Relaxed structures from a DFT study of a single Mo adatom on Ru(0001) with a quarter monolayer of Cl

They can include metastable forms and reference structures, such as a clean host or a free molecule. Learned potentials proposed many of the starting structures, and made any amorphous part.

A clean slab (Cl4Ru64), relaxed in r2SCAN+rVV10 with the first 32 atoms held:
68
Lattice="10.7864 0 0 5.3932 9.3413 0 0 0 23.5" pbc="T T F"
Ru 0 0 2
Ru 2.697 0 2
Ru 5.393 0 2
Ru 8.09 0 2
Ru 1.348 2.335 2
Ru 4.045 2.335 2
Ru 6.742 2.335 2
Ru 9.438 2.335 2
Ru 2.697 4.671 2
Ru 5.393 4.671 2
Ru 8.09 4.671 2
Ru 10.786 4.671 2
Ru 4.045 7.006 2
Ru 6.742 7.006 2
Ru 9.438 7.006 2
Ru 12.135 7.006 2
Ru 2.697 1.557 4.127
Ru 5.393 1.557 4.127
Ru 8.09 1.557 4.127
Ru 10.786 1.557 4.127
Ru 4.045 3.892 4.127
Ru 6.742 3.892 4.127
Ru 9.438 3.892 4.127
Ru 12.135 3.892 4.127
Ru 5.393 6.228 4.127
Ru 8.09 6.228 4.127
Ru 10.786 6.228 4.127
Ru 13.483 6.228 4.127
Ru 6.742 8.563 4.127
Ru 9.438 8.563 4.127
Ru 12.135 8.563 4.127
Ru 14.831 8.563 4.127
Ru 0 0 6.235
Ru 5.393 0 6.235
Ru 2.697 4.671 6.235
Ru 8.09 4.671 6.235
Ru 4.053 2.34 6.26
Ru 6.733 2.34 6.26
Ru 9.446 2.34 6.26
Ru 12.127 2.34 6.26
Ru 5.393 4.661 6.26
Ru 10.786 4.661 6.26
Ru 6.75 7.011 6.26
Ru 9.43 7.011 6.26
Ru 12.143 7.011 6.26
Ru 14.823 7.011 6.26
Ru 8.09 9.332 6.26
Ru 13.483 9.332 6.26
Ru 5.393 1.536 8.315
Ru 10.786 1.536 8.315
Ru 2.697 1.557 8.27
Ru 8.09 1.557 8.27
Ru 4.027 3.903 8.315
Ru 6.76 3.903 8.315
Ru 9.42 3.903 8.315
Ru 12.153 3.903 8.315
Ru 5.393 6.228 8.27
Ru 8.09 6.206 8.315
Ru 10.786 6.228 8.27
Ru 13.483 6.206 8.315
Ru 6.723 8.573 8.315
Ru 9.456 8.573 8.315
Ru 12.116 8.573 8.315
Ru 14.85 8.573 8.315
Cl 0 0 10.262
Cl 5.393 0 10.262
Cl 2.697 4.671 10.262
Cl 8.09 4.671 10.262

A clean slab (Cl4Ru64), relaxed in PBEsol with the first 32 atoms held:
68
Lattice="10.7644 0 0 5.3822 9.3222 0 0 0 23.4521" pbc="T T F"
Ru 0 0 1.996
Ru 2.691 0 1.996
Ru 5.382 0 1.996
Ru 8.073 0 1.996
Ru 1.346 2.33 1.996
Ru 4.037 2.33 1.996
Ru 6.728 2.33 1.996
Ru 9.419 2.33 1.996
Ru 2.691 4.661 1.996
Ru 5.382 4.661 1.996
Ru 8.073 4.661 1.996
Ru 10.764 4.661 1.996
Ru 4.037 6.992 1.996
Ru 6.728 6.992 1.996
Ru 9.419 6.992 1.996
Ru 12.11 6.992 1.996
Ru 2.691 1.554 4.118
Ru 5.382 1.554 4.118
Ru 8.073 1.554 4.118
Ru 10.764 1.554 4.118
Ru 4.037 3.884 4.118
Ru 6.728 3.884 4.118
Ru 9.419 3.884 4.118
Ru 12.11 3.884 4.118
Ru 5.382 6.215 4.118
Ru 8.073 6.215 4.118
Ru 10.764 6.215 4.118
Ru 13.456 6.215 4.118
Ru 6.728 8.545 4.118
Ru 9.419 8.545 4.118
Ru 12.11 8.545 4.118
Ru 14.801 8.545 4.118
Ru 0 0 6.221
Ru 5.382 0 6.221
Ru 4.042 2.334 6.245
Ru 6.722 2.334 6.245
Ru 9.424 2.334 6.245
Ru 12.105 2.334 6.245
Ru 2.691 4.661 6.221
Ru 5.382 4.655 6.245
Ru 8.073 4.661 6.221
Ru 10.764 4.655 6.245
Ru 6.733 6.995 6.245
Ru 9.413 6.995 6.245
Ru 12.115 6.995 6.245
Ru 14.796 6.995 6.245
Ru 8.073 9.316 6.245
Ru 13.455 9.316 6.245
Ru 5.382 1.538 8.304
Ru 10.764 1.538 8.304
Ru 2.691 1.554 8.258
Ru 8.073 1.554 8.258
Ru 4.023 3.892 8.304
Ru 6.741 3.892 8.304
Ru 9.405 3.892 8.304
Ru 12.124 3.892 8.304
Ru 5.382 6.215 8.258
Ru 8.073 6.199 8.304
Ru 10.764 6.215 8.258
Ru 13.456 6.199 8.304
Ru 6.714 8.553 8.304
Ru 9.432 8.553 8.304
Ru 12.096 8.553 8.304
Ru 14.815 8.553 8.304
Cl 0 0 10.194
Cl 5.382 0 10.194
Cl 2.691 4.661 10.194
Cl 8.073 4.661 10.194

A clean slab (Cl4Ru64), relaxed in RPBE with the first 32 atoms held:
68
Lattice="10.9376 0 0 5.4688 9.4723 0 0 0 23.8295" pbc="T T F"
Ru 0 0 2.028
Ru 2.734 0 2.028
Ru 5.469 0 2.028
Ru 8.203 0 2.028
Ru 1.367 2.368 2.028
Ru 4.102 2.368 2.028
Ru 6.836 2.368 2.028
Ru 9.57 2.368 2.028
Ru 2.734 4.736 2.028
Ru 5.469 4.736 2.028
Ru 8.203 4.736 2.028
Ru 10.938 4.736 2.028
Ru 4.102 7.104 2.028
Ru 6.836 7.104 2.028
Ru 9.57 7.104 2.028
Ru 12.305 7.104 2.028
Ru 2.734 1.579 4.184
Ru 5.469 1.579 4.184
Ru 8.203 1.579 4.184
Ru 10.938 1.579 4.184
Ru 4.102 3.947 4.184
Ru 6.836 3.947 4.184
Ru 9.57 3.947 4.184
Ru 12.305 3.947 4.184
Ru 5.469 6.315 4.184
Ru 8.203 6.315 4.184
Ru 10.938 6.315 4.184
Ru 13.672 6.315 4.184
Ru 6.836 8.683 4.184
Ru 9.57 8.683 4.184
Ru 12.305 8.683 4.184
Ru 15.039 8.683 4.184
Ru 0 0 6.321
Ru 5.469 0 6.321
Ru 4.11 2.373 6.348
Ru 6.828 2.373 6.348
Ru 9.578 2.373 6.348
Ru 12.297 2.373 6.348
Ru 2.734 4.736 6.321
Ru 5.469 4.727 6.348
Ru 8.203 4.736 6.321
Ru 10.938 4.727 6.348
Ru 6.844 7.109 6.348
Ru 9.562 7.109 6.348
Ru 12.313 7.109 6.348
Ru 15.031 7.109 6.348
Ru 8.203 9.463 6.348
Ru 13.672 9.463 6.348
Ru 2.734 1.579 8.38
Ru 5.469 1.554 8.426
Ru 8.203 1.579 8.38
Ru 10.938 1.554 8.426
Ru 4.08 3.959 8.426
Ru 6.857 3.959 8.426
Ru 9.549 3.959 8.426
Ru 12.326 3.959 8.426
Ru 5.469 6.315 8.38
Ru 8.203 6.29 8.426
Ru 10.938 6.315 8.38
Ru 13.672 6.29 8.426
Ru 6.815 8.695 8.426
Ru 9.592 8.695 8.426
Ru 12.284 8.695 8.426
Ru 15.06 8.695 8.426
Cl 0 0 10.414
Cl 5.469 0 10.414
Cl 2.734 4.736 10.414
Cl 8.203 4.736 10.414
